Relaxed point defects in Ag2CuSbTe4 (I-42m)

Each is one defect in a periodic cell, named by the atoms that it adds and removes. Nearby atoms may have rearranged, and its site needn't be the most stable one. Unless it was free, the lattice is the bulk crystal's, which may come from another functional.

One interstitial N atom (Ag16Cu8NSb8Te32), relaxed in r2SCAN+rVV10 with the lattice free:
65
Lattice="-12.2651 0.0484 -0.0208 0.0485 -12.2651 -0.0208 0.0208 0.0208 13.0534" pbc="T T T"
Cu -6.217 -12.173 0.281
Cu -12.191 -6.199 0.281
Te -10.739 -10.722 1.405
Te -7.566 -7.549 1.375
Te -4.675 -4.658 1.422
Te -1.466 -1.448 1.445
Te -4.7 -10.69 1.652
Te -1.505 -7.623 1.711
Te -10.707 -4.682 1.652
Te -7.641 -1.488 1.711
Ag -3.001 -12.246 3.119
Ag 0.002 -3.032 3.14
Ag -9.219 -12.129 3.184
Ag -12.147 -9.201 3.184
Ag -6.287 -9.088 3.246
Ag -9.105 -6.269 3.246
Ag -3.284 -6.176 3.226
Ag -6.194 -3.266 3.226
Te -1.651 -4.538 4.714
Te -4.556 -1.633 4.714
Te -1.597 -10.634 4.837
Te -10.652 -1.579 4.836
Te -7.805 -10.592 4.953
Te -10.609 -7.787 4.953
Te -4.672 -7.709 4.994
Te -7.727 -4.654 4.994
Cu -2.576 -2.558 5.937
Cu -3.041 -9.162 6.356
Sb 0.002 -6.067 6.448
Cu -9.18 -3.023 6.356
Sb -6.084 0.02 6.448
Sb -0.145 -0.128 6.486
Cu -9.247 -9.229 6.576
Sb -6.021 -6.003 6.795
N -1.496 -1.478 7.09
Te -4.36 -10.576 8.017
Te -1.704 -7.709 7.977
Te -10.594 -4.342 8.017
Te -7.727 -1.686 7.977
Te -10.687 -10.669 8.136
Te -7.801 -7.783 8.128
Te -3.85 -3.832 8.233
Te -1.908 -1.89 9.013
Ag -6.07 -9.233 9.709
Ag -0.007 -9.059 9.659
Ag -9.251 -6.052 9.709
Ag -2.969 -5.97 9.723
Ag -5.988 -2.951 9.723
Ag -9.077 0.011 9.659
Ag -3.234 -12.015 10.012
Ag -12.033 -3.217 10.012
Te -4.683 -7.455 11.285
Te -7.473 -4.665 11.285
Te -7.357 -10.969 11.414
Te -1.328 -10.726 11.437
Te -10.987 -7.339 11.414
Te -10.744 -1.31 11.437
Te -1.207 -4.961 11.605
Te -4.979 -1.189 11.605
Sb -9.141 -9.123 12.743
Sb -3.044 -3.026 12.815
Cu -6.086 -6.068 12.897
Cu 0.067 -12.229 12.97
Sb -3.071 -9.107 12.975
Sb -9.125 -3.053 12.975
